Relaxed point defects in SeTeBe2 (I-42d)

Each is one defect in a periodic cell, named by the atoms that it adds and removes. Nearby atoms may have rearranged, and its site needn't be the most stable one. Unless it was free, the lattice is the bulk crystal's, which may come from another functional.

Be in place of one Te atom (Be25Se12Te11, charge -3, atomic moments summing to 0.4 μB), loosely relaxed in r2SCAN+rVV10:
48
Lattice="2.6979 -8.0937 -5.3883 2.6979 8.0937 -5.3883 8.0937 -2.6979 5.3883" pbc="T T T"
Te 8.061 -0.023 -8.074
Se 5.445 -2.681 -8.048
Be 4.052 -3.844 -6.746
Be 6.726 -1.46 -6.533
Be 4.197 0.945 -5.601
Te 5.424 -5.382 -5.443
Se 8.215 -2.747 -5.378
Se 13.459 -2.688 -5.37
Te 10.746 0.009 -5.383
Be 5.628 -0.317 -5.244
Se 2.729 2.63 -5.221
Be 6.274 1.545 -4.817
Be 3.856 -1.044 -4.365
Be 6.899 -3.985 -4.086
Be 3.91 -6.681 -4.046
Be 3.901 4.045 -3.959
Be 12.298 -4.038 -3.947
Be 9.357 -1.391 -3.91
Te 5.389 -2.502 -2.88
Se 2.741 -5.328 -2.806
Se 8.061 -5.377 -2.731
Se 2.625 0 -2.668
Te 5.457 2.662 -2.747
Te 10.779 2.656 -2.69
Se 8.172 -0.028 -2.631
Te 10.932 -2.659 -2.54
Be 4.074 -4.099 -1.556
Be 6.701 -6.588 -1.385
Be 9.463 -4.184 -1.413
Be 6.794 -1.18 -1.401
Be 4.057 1.205 -1.412
Be 9.396 -9.595 -1.317
Be 1.301 -1.193 -1.331
Be 9.521 1.046 -1.302
Be 6.785 4.134 -1.344
Se 10.756 -5.369 -0.053
Se 5.347 -5.324 -0.141
Te 2.688 -2.712 -0.041
Te 8.068 -2.732 -0.013
Se 5.396 0.002 -0.023
Te 8.17 2.654 0.011
Be 9.646 -6.737 1.293
Be 6.563 -4.096 1.318
Be 4.159 -1.332 1.33
Be 6.58 1.367 1.329
Be 9.528 -1.351 1.41
Se 5.389 -2.714 2.672
Te 8.034 0.011 2.73

One Be vacancy (Be47Se24Te24, charge -2), relaxed in r2SCAN+rVV10:
95
Lattice="-8.0937 -8.0937 -5.3883 8.0937 -8.0937 -5.3883 5.3958 -5.3958 10.7767" pbc="T T T"
Se 0 -13.481 -8.051
Be -1.317 -14.616 -6.753
Be 1.287 -12.309 -6.753
Te 0.015 -16.182 -5.409
Se -2.702 -13.475 -5.37
Se 2.688 -13.499 -5.402
Te -5.395 -10.768 -5.39
Te 0.002 -10.767 -5.373
Te 5.387 -10.805 -5.392
Se -2.714 -8.088 -5.38
Se 2.706 -8.094 -5.39
Be 1.513 -14.847 -4.054
Be 3.886 -12.162 -4.066
Be 6.937 -9.409 -4.114
Be 3.922 -17.553 -4.034
Be -1.495 -12.129 -4.032
Be -3.925 -9.41 -3.975
Be 1.499 -9.429 -4.034
Be -1.522 -6.743 -4.044
Be 3.919 -6.743 -4.045
Se 2.712 -16.194 -2.691
Te 0.016 -13.49 -2.694
Te 5.4 -13.495 -2.699
Se -2.681 -10.793 -2.682
Se 2.708 -10.789 -2.7
Se 8.104 -10.774 -2.706
Te -5.437 -8.056 -2.749
Te 0.001 -8.078 -2.685
Te 5.426 -8.083 -2.704
Se -2.711 -5.401 -2.704
Se 2.709 -5.393 -2.695
Be 6.763 -11.976 -1.373
Be 4.073 -9.58 -1.369
Be 9.51 -9.558 -1.39
Be -4.083 -6.651 -1.39
Be -1.366 -4.208 -1.368
Be 1.376 -17.398 -1.332
Be 4.069 -15.008 -1.334
Be -4.037 -11.976 -1.339
Be 1.363 -11.984 -1.346
Be -1.344 -9.593 -1.336
Be 1.355 -6.578 -1.344
Be 4.044 -4.178 -1.33
Te 2.73 -18.894 0.004
Se 0.013 -16.187 0.002
Se 5.404 -16.205 0.009
Te -2.682 -13.484 0.001
Te 2.706 -13.493 0.001
Te 8.091 -13.491 -0.01
Se -5.389 -10.795 0.01
Se 0.013 -10.791 0.006
Se 5.413 -10.784 -0.009
Te -2.689 -8.089 0.004
Te 2.716 -8.086 -0.008
Se 0.002 -5.385 -0.003
Be 6.594 -14.855 1.345
Be 9.605 -12.152 1.339
Be 4.211 -12.131 1.34
Be 1.214 -9.435 1.349
Be 6.62 -9.427 1.332
Be -1.181 -6.752 1.344
Be 1.201 -4.021 1.339
Be 4.238 -17.57 1.418
Be 1.19 -14.82 1.372
Be -1.187 -12.137 1.369
Be 4.204 -6.726 1.353
Te 2.691 -16.173 2.7
Te 8.09 -16.202 2.69
Se -0.005 -13.483 2.711
Se 5.397 -13.49 2.693
Se 10.785 -13.503 2.676
Te -2.687 -10.8 2.717
Te 2.71 -10.794 2.689
Te 8.105 -10.79 2.692
Se 0.013 -8.091 2.689
Se 5.408 -8.088 2.69
Te 2.697 -5.381 2.698
Be 9.439 -14.705 4.023
Be 6.753 -12.299 4.034
Be 4.05 -9.285 4.033
Be 1.359 -6.901 4.036
Be 6.758 -6.895 4.043
Be -1.414 -14.668 4.057
Be 4.03 -14.672 4.059
Be 12.173 -12.366 4.058
Be 1.313 -12.234 4.084
Be -1.285 -9.33 4.082
Te -0.04 -10.828 5.442
Te 5.398 -10.801 5.378
Se 2.711 -8.086 5.379
Be 1.471 -9.474 6.67
Be 6.899 -9.452 6.726
Be 3.903 -6.752 6.726
Te 5.398 -8.118 8.064
Se 5.398 -5.401 10.749
